Relaxed crystal structures

Bi2S2BrCl (Pmm2), relaxed in vdW-DF3-opt2:
{"group": "Pmm2", "cell": {"a": 4.109, "b": 5.564, "c": 7.637}, "sites": [["Bi", "1a", 0, 0, 0], ["Bi", "1d", 0.5, 0.5, 0.3152], ["S", "1b", 0, 0.5, 0.0651], ["S", "1c", 0.5, 0, 0.2508], ["Br", "1b", 0, 0.5, 0.5846], ["Cl", "1c", 0.5, 0, 0.7544]]}

BiSI (Pnma), relaxed in vdW-DF3-opt2:
{"group": "Pnma", "cell": {"a": 8.499, "b": 4.169, "c": 10.302}, "sites": [["Bi", "4c", 0.1361, 0.25, 0.1226], ["S", "4c", 0.8389, 0.25, 0.0514], ["I", "4c", 0.5091, 0.25, 0.8305]]}

BiSeI (Pnma), relaxed in vdW-DF3-opt2:
{"group": "Pnma", "cell": {"a": 8.71, "b": 4.224, "c": 10.613}, "sites": [["Bi", "4c", 0.1322, 0.25, 0.1281], ["Se", "4c", 0.8291, 0.25, 0.0525], ["I", "4c", 0.5152, 0.25, 0.8284]]}

BiTeI (P3m1), relaxed in vdW-DF3-opt2:
{"group": "P3m1", "cell": {"a": 4.368, "c": 6.875}, "sites": [["Bi", "1a", 0, 0, 0], ["Te", "1c", "2/3", "1/3", 0.7498], ["I", "1b", "1/3", "2/3", 0.3077]]}

BiTeI (Pnma), relaxed in vdW-DF3-opt2:
{"group": "Pnma", "cell": {"a": 9.004, "b": 4.352, "c": 11.177}, "sites": [["Bi", "4c", 0.1278, 0.25, 0.1342], ["Te", "4c", 0.8159, 0.25, 0.0513], ["I", "4c", 0.5224, 0.25, 0.8218]]}

Bi3IrS6 (R3), relaxed in vdW-DF3-opt2:
{"group": "R3", "cell": {"a": 6.871, "c": 17.683}, "sites": [["Ir", "3a", 0, 0, 0], ["Bi", "3a", 0, 0, 0.4786], ["Bi", "3a", 0, 0, 0.213], ["Bi", "3a", 0, 0, 0.6897], ["S", "9b", 0.2568, 0.2728, 0.086], ["S", "9b", 0.7388, 0.6829, 0.9267]]}

BiSeBr (Pnma), relaxed in vdW-DF3-opt2:
{"group": "Pnma", "cell": {"a": 8.245, "b": 4.117, "c": 10.437}, "sites": [["Bi", "4c", 0.1358, 0.25, 0.1335], ["Se", "4c", 0.8169, 0.25, 0.0516], ["Br", "4c", 0.52, 0.25, 0.8163]]}

Bi3IrS3 (R3), relaxed in vdW-DF3-opt2:
{"group": "R3", "cell": {"a": 11.004, "c": 4.902}, "sites": [["Ir", "3a", 0, 0, 0], ["Bi", "9b", 0.0631, 0.2199, 0.6631], ["S", "9b", 0.9435, 0.7981, 0.289]]}

BiSeI (P4/nmm), relaxed in vdW-DF3-opt2:
{"group": "P4/nmm", "origin": 2, "cell": {"a": 4.85, "c": 8.055}, "sites": [["Se", "2a", 0.75, 0.25, 0], ["Bi", "2c", 0.25, 0.25, 0.197], ["I", "2c", 0.25, 0.25, 0.6402]]}
